Relaxed structures from a DFT study of Co on W's site at the 1/2⟨111⟩ edge dislocation in W (Im-3m)

They can include metastable forms and reference structures, such as a clean host or a free molecule. Learned potentials proposed many of the starting structures, and made any amorphous part.

The defect in the dipole's cell (CoW608, net moment 1.9 μB), relaxed in PBEsol with the first 429 atoms held:
609
Lattice="39.8148 0 0 0.4843 31.2347 -2.5757 0 0 7.7272" pbc="T T T"
W 0.711 15.689 -1.291
W 3.355 15.82 -1.294
W 16.659 15.759 -1.286
W 6.01 15.929 -1.294
W 14.012 15.882 -1.284
W 8.679 15.984 -1.291
W 11.351 15.967 -1.287
W 27.293 19.743 -1.307
W 29.903 19.706 -1.28
W 32.508 19.807 -1.268
W 24.691 19.888 -1.308
W 22.074 20.048 -1.298
W 35.114 19.969 -1.275
W 37.748 20.111 -1.284
W 0.592 20.234 -1.29
W 19.429 20.182 -1.291
W 3.272 20.339 -1.292
W 16.762 20.297 -1.286
W 5.967 20.417 -1.292
W 11.377 20.444 -1.288
W 14.076 20.389 -1.286
W 8.672 20.455 -1.29
W 28.317 24.322 -1.302
W 25.301 24.433 -1.316
W 34.634 24.493 -1.264
W 22.467 24.559 -1.307
W 37.432 24.606 -1.277
W 0.388 24.712 -1.285
W 19.688 24.675 -1.297
W 3.152 24.807 -1.289
W 16.925 24.777 -1.291
W 5.909 24.88 -1.291
W 8.663 24.918 -1.29
W 11.415 24.911 -1.289
W 14.168 24.861 -1.289
W 28.538 28.661 -1.29
W 31.413 28.692 -1.287
W 25.661 28.755 -1.287
W 34.294 28.822 -1.287
W 22.781 28.905 -1.29
W 19.92 29.047 -1.291
W 37.164 28.962 -1.287
W 40.011 29.091 -1.287
W 3.028 29.21 -1.289
W 17.08 29.177 -1.29
W 5.849 29.31 -1.29
W 14.257 29.289 -1.29
W 8.653 29.368 -1.291
W 11.45 29.361 -1.29
W 31.744 24.36 -1.244
W 5.374 9.097 -0.057
W 7.901 9.272 -0.063
W 26.541 22.045 -0.076
W 0.574 0.068 -0.001
W 17.627 0.074 -0.002
W 3.426 0.197 -0.001
W 14.772 0.211 -0.003
W 6.273 0.311 -0.003
W 11.928 0.324 0
W 9.102 0.365 -0.002
W 37.372 4.295 -0.003
W 0.37 4.408 -0.006
W 3.21 4.536 -0.01
W 14.991 4.553 0.006
W 6.105 4.687 -0.01
W 12.079 4.715 -0.001
W 9.093 4.819 0
W 37.193 8.722 -0.002
W 39.901 8.827 -0.008
W 2.76 8.949 -0.023
W 10.375 9.293 0.041
W 37.052 13.234 0.002
W 39.701 13.363 0
W 2.523 13.502 -0.004
W 5.157 13.643 -0.005
W 7.801 13.742 -0.004
W 13.098 13.666 0.002
W 10.452 13.753 0
W 34.318 17.644 0.003
W 36.952 17.787 0.001
W 18.472 17.949 0.001
W 39.592 17.923 -0.003
W 2.43 18.047 -0.005
W 5.097 18.148 -0.005
W 15.82 18.071 0.002
W 7.779 18.21 -0.003
W 10.468 18.217 0
W 13.151 18.166 0.002
W 29.042 21.943 -0.008
W 23.981 22.227 -0.038
W 34.084 22.199 0.041
W 36.724 22.337 0.015
W 21.334 22.366 -0.014
W 18.644 22.481 -0.005
W 39.41 22.452 0.003
W 2.308 22.552 -0.002
W 5.031 22.632 -0.004
W 15.933 22.578 -0.001
W 7.758 22.681 -0.003
W 10.486 22.687 -0.001
W 13.212 22.651 0
W 27.516 26.477 0.012
W 30.499 26.459 -0.01
W 24.566 26.638 -0.007
W 33.462 26.607 0.008
W 21.699 26.785 -0.009
W 36.336 26.751 0.008
W 18.875 26.91 -0.005
W 39.164 26.873 0.003
W 2.158 26.983 0
W 16.072 27.02 -0.002
W 4.952 27.076 -0.002
W 7.733 27.134 -0.003
W 10.508 27.145 -0.002
W 13.285 27.104 -0.001
W 33.269 30.965 0
W 36.119 31.087 -0.002
W 38.972 31.217 -0.001
W 12.895 9.13 0.063
W 31.534 22.019 0.076
W 7.845 6.914 1.249
W 36.509 2.071 1.286
W 39.346 2.193 1.285
W 2.385 2.325 1.284
W 13.895 2.44 1.286
W 5.261 2.468 1.286
W 8.141 2.579 1.282
W 11.014 2.568 1.288
W 36.365 6.465 1.286
W 39.13 6.564 1.281
W 2.091 6.674 1.271
W 4.908 6.789 1.259
W 14.248 6.765 1.31
W 11.331 6.902 1.325
W 36.219 10.936 1.29
W 38.894 11.047 1.287
W 1.731 11.175 1.279
W 4.355 11.326 1.27
W 14.775 11.3 1.302
W 6.958 11.479 1.267
W 9.565 11.543 1.288
W 12.173 11.461 1.306
W 36.124 15.464 1.291
W 38.766 15.598 1.287
W 1.592 15.734 1.284
W 14.896 15.844 1.292
W 4.239 15.86 1.281
W 12.24 15.945 1.29
W 6.899 15.955 1.283
W 9.57 15.986 1.287
W 28.16 19.714 1.275
W 30.771 19.728 1.302
W 25.556 19.831 1.266
W 33.374 19.86 1.307
W 22.949 19.998 1.275
W 35.988 20.02 1.298
W 20.313 20.139 1.283
W 38.631 20.154 1.289
W 1.483 20.271 1.284
W 17.653 20.261 1.288
W 4.169 20.369 1.283
W 6.868 20.435 1.285
W 12.278 20.431 1.289
W 14.973 20.361 1.29
W 9.574 20.457 1.287
W 29.625 24.324 1.299
W 26.275 24.381 1.25
W 32.724 24.407 1.321
W 23.402 24.52 1.266
W 35.573 24.531 1.308
W 20.612 24.637 1.277
W 38.357 24.643 1.295
W 1.309 24.746 1.289
W 17.845 24.745 1.283
W 4.072 24.835 1.286
W 15.086 24.836 1.286
W 6.828 24.898 1.285
W 9.58 24.921 1.286
W 12.332 24.899 1.287
W 26.622 28.713 1.289
W 29.496 28.659 1.29
W 32.372 28.73 1.287
W 23.739 28.855 1.287
W 35.253 28.87 1.289
W 20.871 29.001 1.285
W 38.115 29.006 1.289
W 1.141 29.131 1.288
W 18.025 29.135 1.285
W 3.97 29.246 1.286
W 6.786 29.336 1.285
W 12.383 29.343 1.285
W 15.196 29.255 1.286
W 9.586 29.374 1.285
W 3.644 8.994 2.544
W 6.228 9.16 2.504
W 8.746 9.3 2.54
W 27.375 21.99 2.507
W 24.843 22.174 2.525
W 18.579 0.028 2.575
W 1.525 0.112 2.575
W 4.377 0.238 2.574
W 15.724 0.166 2.573
W 7.218 0.338 2.571
W 12.874 0.291 2.574
W 10.042 0.362 2.574
W 35.505 4.226 2.575
W 38.308 4.331 2.572
W 1.313 4.449 2.568
W 4.167 4.583 2.566
W 7.089 4.737 2.574
W 13.058 4.661 2.581
W 10.076 4.81 2.566
W 38.098 8.755 2.572
W 0.982 8.865 2.564
W 13.754 9.07 2.625
W 11.222 9.255 2.642
W 37.936 13.276 2.577
W 0.766 13.408 2.574
W 3.401 13.55 2.571
W 13.976 13.623 2.578
W 6.037 13.683 2.571
W 11.336 13.732 2.577
W 8.685 13.758 2.573
W 32.56 17.559 2.578
W 35.196 17.692 2.578
W 37.831 17.834 2.575
W 19.353 17.905 2.576
W 0.66 17.966 2.572
W 16.705 18.033 2.577
W 3.317 18.084 2.57
W 14.043 18.138 2.578
W 5.99 18.174 2.571
W 8.675 18.219 2.573
W 11.364 18.205 2.576
W 29.852 21.943 2.608
W 32.369 22.081 2.645
W 34.953 22.248 2.605
W 22.222 22.323 2.556
W 19.544 22.444 2.569
W 37.614 22.377 2.585
W 0.498 22.487 2.577
W 16.838 22.548 2.574
W 3.215 22.581 2.572
W 14.12 22.63 2.576
W 5.939 22.653 2.572
W 8.667 22.688 2.573
W 11.395 22.68 2.575
W 28.518 26.434 2.583
W 31.505 26.505 2.575
W 25.536 26.583 2.568
W 22.649 26.739 2.566
W 34.427 26.659 2.583
W 37.282 26.793 2.581
W 19.814 26.871 2.57
W 40.102 26.911 2.577
W 3.09 27.016 2.574
W 17.005 26.986 2.572
W 5.88 27.1 2.573
W 8.658 27.144 2.573
W 11.433 27.137 2.574
W 14.212 27.08 2.574
W 34.218 31.004 2.575
W 37.07 31.13 2.574
W 3.022 6.712 3.841
W 5.87 6.835 3.829
W 5.223 11.382 3.842
W 7.826 11.514 3.846
W 26.424 19.783 3.842
W 23.821 19.945 3.847
W 27.263 24.342 3.824
W 24.346 24.479 3.839
W 21.538 24.598 3.849
W 34.625 1.996 3.863
W 37.454 2.111 3.861
W 0.48 2.236 3.86
W 3.342 2.372 3.86
W 14.856 2.39 3.862
W 6.223 2.512 3.862
W 11.973 2.532 3.86
W 9.099 2.584 3.859
W 37.286 6.497 3.86
W 0.238 6.599 3.854
W 8.96 6.919 3.85
W 12.319 6.864 3.899
W 37.113 10.971 3.865
W 39.78 11.088 3.86
W 2.609 11.222 3.852
W 13.041 11.413 3.883
W 10.437 11.53 3.874
W 34.358 15.382 3.868
W 37.005 15.508 3.865
W 39.646 15.643 3.862
W 2.473 15.778 3.858
W 15.778 15.802 3.867
W 5.124 15.897 3.857
W 13.127 15.916 3.867
W 7.788 15.974 3.86
W 10.46 15.981 3.864
W 29.031 19.7 3.86
W 31.639 19.763 3.882
W 34.242 19.916 3.879
W 21.195 20.095 3.856
W 36.866 20.067 3.87
W 18.542 20.222 3.863
W 39.518 20.195 3.863
W 2.377 20.306 3.859
W 15.868 20.331 3.865
W 5.068 20.395 3.859
W 7.77 20.447 3.861
W 13.178 20.412 3.865
W 10.476 20.453 3.863
W 30.748 24.329 3.899
W 33.686 24.453 3.89
W 36.505 24.568 3.879
W 18.767 24.71 3.857
W 39.28 24.678 3.868
W 2.231 24.778 3.863
W 16.005 24.808 3.861
W 4.99 24.859 3.861
W 7.746 24.911 3.861
W 10.498 24.919 3.862
W 13.25 24.882 3.862
W 27.58 28.676 3.862
W 30.454 28.664 3.868
W 24.7 28.804 3.863
W 33.333 28.774 3.864
W 36.209 28.917 3.865
W 21.824 28.954 3.861
W 39.063 29.049 3.864
W 18.971 29.092 3.86
W 2.086 29.171 3.863
W 16.137 29.217 3.861
W 4.91 29.28 3.861
W 13.319 29.319 3.861
W 7.72 29.356 3.861
W 10.518 29.371 3.861
W 16.676 0.12 5.149
W 5.325 0.277 5.149
W 13.822 0.253 5.149
W 8.161 0.356 5.148
W 36.438 4.259 5.149
W 39.246 4.369 5.146
W 2.259 4.491 5.142
W 5.133 4.634 5.141
W 11.078 4.768 5.137
W 39.001 8.79 5.146
W 1.873 8.905 5.135
W 4.513 9.043 5.108
W 7.064 9.223 5.073
W 1.645 13.455 5.149
W 4.278 13.598 5.146
W 6.918 13.717 5.147
W 38.711 17.879 5.149
W 1.544 18.008 5.147
W 4.206 18.118 5.146
W 6.884 18.195 5.147
W 28.222 21.951 5.107
W 25.703 22.115 5.086
W 23.107 22.277 5.124
W 20.442 22.406 5.141
W 17.742 22.515 5.148
W 4.122 22.608 5.147
W 6.848 22.669 5.148
W 29.501 26.424 5.149
W 23.604 26.691 5.143
W 20.755 26.829 5.144
W 17.939 26.949 5.147
W 6.806 27.119 5.148
W 9.583 27.148 5.149
W 15.141 27.052 5.149
W 39.438 0.025 5.15
W 2.475 0.155 5.151
W 10.984 0.347 5.151
W 14.028 4.606 5.156
W 8.095 4.783 5.159
W 12.057 9.2 5.225
W 9.556 9.3 5.156
W 36.167 13.195 5.154
W 38.819 13.319 5.152
W 14.854 13.577 5.154
W 12.218 13.703 5.154
W 9.568 13.762 5.15
W 33.439 17.599 5.154
W 36.074 17.739 5.153
W 17.589 17.992 5.153
W 14.932 18.106 5.154
W 9.572 18.221 5.15
W 12.259 18.189 5.153
W 30.696 21.97 5.212
W 33.223 22.145 5.207
W 35.836 22.293 5.172
W 38.511 22.415 5.157
W 1.403 22.52 5.151
W 15.027 22.606 5.151
W 9.577 22.69 5.15
W 12.304 22.668 5.151
W 26.515 26.529 5.15
W 32.489 26.555 5.159
W 35.384 26.706 5.16
W 38.225 26.834 5.155
W 1.223 26.947 5.152
W 4.022 27.047 5.15
W 12.358 27.123 5.15
W 32.322 30.931 5.152
W 35.168 31.045 5.15
W 38.021 31.173 5.15
W 35.567 2.032 6.438
W 38.399 2.151 6.436
W 1.431 2.28 6.436
W 15.814 2.339 6.439
W 4.301 2.42 6.437
W 12.933 2.49 6.436
W 7.182 2.55 6.436
W 10.057 2.582 6.439
W 38.208 6.53 6.435
W 1.163 6.636 6.426
W 3.961 6.749 6.413
W 6.849 6.882 6.393
W 38.005 11.008 6.439
W 0.849 11.131 6.433
W 3.483 11.273 6.424
W 6.089 11.435 6.417
W 8.694 11.537 6.429
W 35.241 15.422 6.443
W 37.886 15.553 6.44
W 13.293 6.811 6.466
W 10.273 6.922 6.451
W 13.906 11.357 6.457
W 11.304 11.501 6.455
W 19.3 15.62 -1.288
W 26.237 4.127 0.001
W 29.005 4.104 -0.003
W 31.786 4.125 0.002
W 23.457 4.197 0.001
W 34.572 4.195 0
W 20.662 4.299 0.002
W 17.843 4.416 0.005
W 23.589 8.638 -0.029
W 26.286 8.575 -0.009
W 29.006 8.553 0.004
W 31.741 8.573 0.001
W 34.472 8.634 0.003
W 20.862 8.728 0.002
W 18.158 8.838 0.007
W 15.492 8.967 0.026
W 26.335 13.047 -0.003
W 29.016 13.013 -0.004
W 31.709 13.045 0.003
W 23.665 13.134 -0.004
W 34.388 13.123 0.003
W 21.01 13.247 -0.004
W 18.366 13.382 -0.002
W 15.732 13.527 0.002
W 26.378 17.537 -0.004
W 29.027 17.479 -0.001
W 31.678 17.524 0.003
W 23.743 17.666 -0.004
W 21.112 17.811 -0.002
W 27.61 30.898 -0.001
W 30.433 30.888 0.002
W 24.774 30.994 0.001
W 21.921 31.125 0
W 25.276 1.929 1.288
W 28.076 1.876 1.289
W 30.873 1.889 1.287
W 22.46 2.031 1.288
W 33.683 1.963 1.288
W 19.626 2.155 1.29
W 16.772 2.291 1.288
W 28.094 6.329 1.288
W 30.845 6.334 1.29
W 22.597 6.441 1.29
W 25.347 6.37 1.288
W 33.602 6.384 1.289
W 19.835 6.535 1.292
W 17.062 6.647 1.3
W 25.418 10.822 1.284
W 28.115 10.785 1.286
W 30.821 10.793 1.29
W 33.525 10.846 1.291
W 22.733 10.909 1.284
W 20.058 11.019 1.286
W 17.405 11.148 1.293
W 25.469 15.324 1.283
W 28.134 15.257 1.286
W 30.806 15.266 1.289
W 33.471 15.344 1.292
W 22.819 15.438 1.283
W 20.179 15.574 1.286
W 17.54 15.713 1.29
W 27.161 4.111 2.576
W 29.933 4.103 2.577
W 32.713 4.144 2.577
W 24.385 4.17 2.575
W 21.6 4.267 2.58
W 18.785 4.375 2.579
W 15.948 4.505 2.582
W 24.482 8.614 2.583
W 27.181 8.563 2.602
W 29.921 8.555 2.576
W 32.653 8.59 2.579
W 21.772 8.695 2.572
W 35.378 8.661 2.577
W 19.059 8.8 2.581
W 16.377 8.921 2.593
W 27.23 13.033 2.573
W 29.916 13.019 2.577
W 24.554 13.098 2.571
W 32.604 13.066 2.579
W 21.897 13.203 2.575
W 35.278 13.157 2.579
W 19.246 13.337 2.573
W 16.609 13.478 2.577
W 27.26 17.509 2.572
W 29.911 17.482 2.576
W 24.621 17.617 2.571
W 21.989 17.763 2.573
W 28.552 30.883 2.576
W 31.377 30.905 2.578
W 25.721 30.954 2.576
W 22.873 31.08 2.577
W 20.017 31.217 2.575
W 26.211 1.906 3.865
W 29.008 1.872 3.864
W 31.808 1.908 3.863
W 23.401 1.993 3.865
W 20.573 2.112 3.864
W 17.726 2.244 3.865
W 29.008 6.327 3.867
W 31.763 6.347 3.865
W 23.534 6.433 3.877
W 26.258 6.357 3.867
W 34.523 6.408 3.864
W 20.758 6.502 3.868
W 17.988 6.608 3.872
W 15.196 6.724 3.884
W 26.312 10.8 3.864
W 29.013 10.78 3.865
W 31.722 10.806 3.865
W 23.64 10.858 3.87
W 34.425 10.873 3.867
W 20.949 10.981 3.861
W 18.287 11.104 3.866
W 15.65 11.246 3.875
W 26.355 15.293 3.86
W 29.024 15.253 3.862
W 31.696 15.286 3.866
W 23.701 15.397 3.858
W 21.059 15.527 3.86
W 18.42 15.667 3.864
W 22.68 8.664 5.149
W 25.444 13.067 5.148
W 22.779 13.168 5.147
W 20.128 13.292 5.149
W 28.143 17.488 5.149
W 25.499 17.576 5.147
W 22.866 17.714 5.147
W 25.312 4.15 5.152
W 28.085 4.103 5.152
W 30.859 4.111 5.153
W 22.528 4.229 5.151
W 33.641 4.168 5.151
W 19.725 4.337 5.155
W 16.898 4.46 5.159
Co 25.383 8.596 5.152
W 28.095 8.554 5.153
W 30.833 8.562 5.155
W 33.561 8.61 5.154
W 36.286 8.69 5.152
W 19.958 8.763 5.152
W 17.268 8.878 5.164
W 14.618 9.017 5.187
W 28.124 13.021 5.151
W 30.813 13.029 5.153
W 33.497 13.092 5.154
W 17.488 13.429 5.151
W 30.795 17.499 5.153
W 20.233 17.859 5.151
W 26.666 30.923 5.15
W 29.492 30.879 5.152
W 23.823 31.035 5.153
W 20.969 31.172 5.152
W 27.144 1.886 6.44
W 29.94 1.878 6.441
W 32.745 1.933 6.439
W 24.34 1.961 6.44
W 21.517 2.071 6.441
W 18.677 2.199 6.441
W 29.927 6.327 6.44
W 24.436 6.394 6.437
W 27.161 6.356 6.428
W 32.684 6.363 6.441
W 35.441 6.435 6.439
W 21.681 6.472 6.439
W 18.914 6.571 6.446
W 24.523 10.842 6.432
W 27.198 10.772 6.425
W 29.918 10.786 6.439
W 32.625 10.824 6.442
W 21.843 10.941 6.433
W 35.321 10.903 6.442
W 19.173 11.06 6.44
W 16.524 11.195 6.447
W 27.244 15.272 6.436
W 29.915 15.255 6.441
W 32.584 15.312 6.443
W 24.585 15.356 6.433
W 21.939 15.483 6.436
W 16.13 6.685 6.456

The defect in the perfect supercell (CoW215, net moment 1.9 μB), relaxed in PBEsol with the first 40 atoms held:
216
Lattice="21.8559 0 0 10.9279 20.0759 3.8636 0 0 7.7272" pbc="T T T"
W 13.66 0 0
W 14.571 0 2.576
W 14.571 8.923 2.576
W 9.107 13.384 2.576
W 11.839 13.384 2.576
W 14.571 13.384 2.576
W 17.303 13.384 2.576
W 13.66 2.231 3.864
W 13.66 6.692 3.864
W 13.66 11.153 3.864
W 21.856 15.615 3.864
W 24.588 15.615 3.864
W 27.32 15.615 3.864
W 12.749 0 5.152
W 12.749 8.923 5.152
W 10.017 13.384 5.152
W 12.749 13.384 5.152
W 15.481 13.384 5.152
W 18.213 13.384 5.152
W 23.677 17.845 5.152
W 26.409 17.845 5.152
W 11.839 11.153 6.439
W 14.571 11.153 6.439
W 20.035 15.615 6.439
W 22.767 15.615 6.439
W 25.499 15.615 6.439
W 28.231 15.615 6.439
W 13.66 8.923 7.727
W 10.928 13.384 7.727
W 13.66 13.384 7.727
W 16.392 13.384 7.727
W 24.588 17.845 7.727
W 12.749 11.153 9.015
W 15.481 11.153 9.015
W 20.945 15.615 9.015
W 23.677 15.615 9.015
W 26.409 15.615 9.015
W 29.141 15.615 9.015
W 22.767 17.845 10.303
W 25.499 17.845 10.303
W 5.461 0.006 0.002
W 8.192 0.004 0.001
W 10.927 0.001 0
W 16.394 0.001 0
W 19.128 0.004 0
W 1.827 2.239 1.289
W 7.28 2.233 1.288
W 10.014 2.232 1.289
W 12.749 2.232 1.288
W 15.483 2.231 1.288
W 18.22 2.233 1.288
W 20.956 2.238 1.286
W 4.534 2.255 1.279
W 7.281 6.69 1.288
W 10.015 6.691 1.289
W 12.748 6.691 1.289
W 15.483 6.691 1.288
W 18.219 6.69 1.288
W 22.787 4.459 2.549
W 0.914 0.005 2.577
W 3.643 0.009 2.577
W 6.368 0.009 2.575
W 9.104 0.002 2.577
W 11.838 0.001 2.576
W 17.305 0.002 2.576
W 20.04 0.005 2.575
W 3.638 4.462 2.57
W 6.362 4.462 2.58
W 9.101 4.462 2.576
W 11.838 4.461 2.576
W 14.572 4.462 2.577
W 17.306 4.461 2.574
W 20.042 4.462 2.577
W 6.368 8.915 2.574
W 9.104 8.921 2.577
W 11.838 8.922 2.576
W 17.305 8.921 2.576
W 20.039 8.918 2.575
W 22.769 8.917 2.575
W 25.498 8.916 2.576
W 20.035 13.383 2.576
W 22.767 13.382 2.576
W 25.498 13.382 2.575
W 28.23 13.382 2.576
W 2.733 2.241 3.866
W 5.46 2.236 3.865
W 8.192 2.234 3.865
W 10.926 2.232 3.865
W 16.395 2.232 3.863
W 19.13 2.234 3.863
W 21.861 2.235 3.867
W 5.46 6.688 3.862
W 8.191 6.689 3.865
W 10.926 6.691 3.865
W 16.395 6.691 3.863
W 19.129 6.689 3.863
W 21.861 6.687 3.864
W 24.588 6.682 3.863
W 21.857 11.149 3.863
W 24.588 11.149 3.863
W 8.194 11.151 3.863
W 10.927 11.153 3.864
W 16.393 11.153 3.864
W 19.126 11.151 3.864
W 27.319 11.15 3.863
W 10.929 15.617 3.864
W 13.66 15.616 3.864
W 16.391 15.617 3.865
W 19.123 15.616 3.864
W 30.053 15.616 3.863
W 20.96 4.461 5.149
W 1.823 0.007 5.152
W 4.551 0.006 5.153
W 7.282 0.005 5.153
W 10.015 0.002 5.152
W 15.483 0.001 5.151
W 18.217 0.002 5.151
W 20.953 0.008 5.155
W 4.535 4.464 5.181
W 7.28 4.461 5.151
W 10.015 4.462 5.154
W 12.748 4.461 5.152
W 15.483 4.462 5.151
W 18.22 4.462 5.152
W 23.685 4.461 5.159
W 7.281 8.918 5.153
W 10.015 8.921 5.152
W 15.483 8.921 5.152
W 18.217 8.921 5.151
W 20.953 8.914 5.153
W 23.677 8.915 5.151
W 26.407 8.918 5.152
W 7.285 13.383 5.152
W 20.946 13.382 5.151
W 23.678 13.382 5.151
W 26.409 13.383 5.151
W 10.019 17.848 5.153
W 15.48 17.85 5.152
W 18.212 17.849 5.152
W 20.944 17.847 5.152
W 29.143 17.847 5.152
W 12.751 17.852 5.152
W 3.639 2.244 6.444
W 6.367 2.238 6.443
W 9.102 2.233 6.44
W 11.838 2.232 6.44
W 14.572 2.232 6.439
W 17.306 2.232 6.439
W 20.04 2.234 6.44
W 3.639 6.685 6.44
W 6.365 6.686 6.443
W 9.101 6.69 6.44
W 11.838 6.691 6.44
W 14.572 6.691 6.439
W 17.307 6.691 6.439
W 20.041 6.69 6.44
W 22.788 6.668 6.45
W 22.768 11.149 6.44
W 25.498 11.147 6.439
W 6.373 11.151 6.438
W 9.106 11.152 6.439
W 17.304 11.152 6.44
W 20.037 11.15 6.439
W 9.108 15.616 6.439
W 11.839 15.616 6.441
W 14.57 15.617 6.44
W 17.302 15.617 6.44
W 22.787 2.256 6.454
W 0.004 0.005 7.727
W 2.733 0.011 7.728
Co 2.733 4.462 7.729
W 5.453 4.461 7.73
W 8.192 4.461 7.73
W 10.925 4.462 7.727
W 13.661 4.462 7.728
W 16.396 4.461 7.728
W 19.13 4.462 7.725
W 21.869 4.462 7.726
W 5.461 8.918 7.728
W 8.192 8.919 7.728
W 10.926 8.921 7.728
W 16.394 8.921 7.727
W 19.128 8.919 7.727
W 21.86 8.917 7.726
W 24.588 8.912 7.727
W 8.195 13.383 7.728
W 19.125 13.383 7.727
W 21.857 13.382 7.727
W 24.588 13.383 7.727
W 27.319 13.382 7.727
W 10.929 17.849 7.728
W 13.66 17.85 7.729
W 16.391 17.849 7.728
W 19.122 17.848 7.727
W 21.855 17.846 7.727
W 27.321 17.846 7.728
W 30.054 17.848 7.728
W 4.534 6.667 9.003
W 20.955 6.686 9.013
W 23.683 6.679 9.011
W 23.678 11.148 9.014
W 26.408 11.15 9.014
W 7.284 11.15 9.015
W 10.016 11.152 9.015
W 18.215 11.152 9.015
W 20.947 11.15 9.015
W 10.018 15.617 9.015
W 12.75 15.618 9.016
W 15.481 15.617 9.016
W 18.213 15.616 9.015
W 11.84 17.849 10.304
W 17.301 17.849 10.304
W 20.034 17.847 10.303
W 28.233 17.848 10.303
W 30.965 17.849 10.304
W 14.57 17.851 10.305
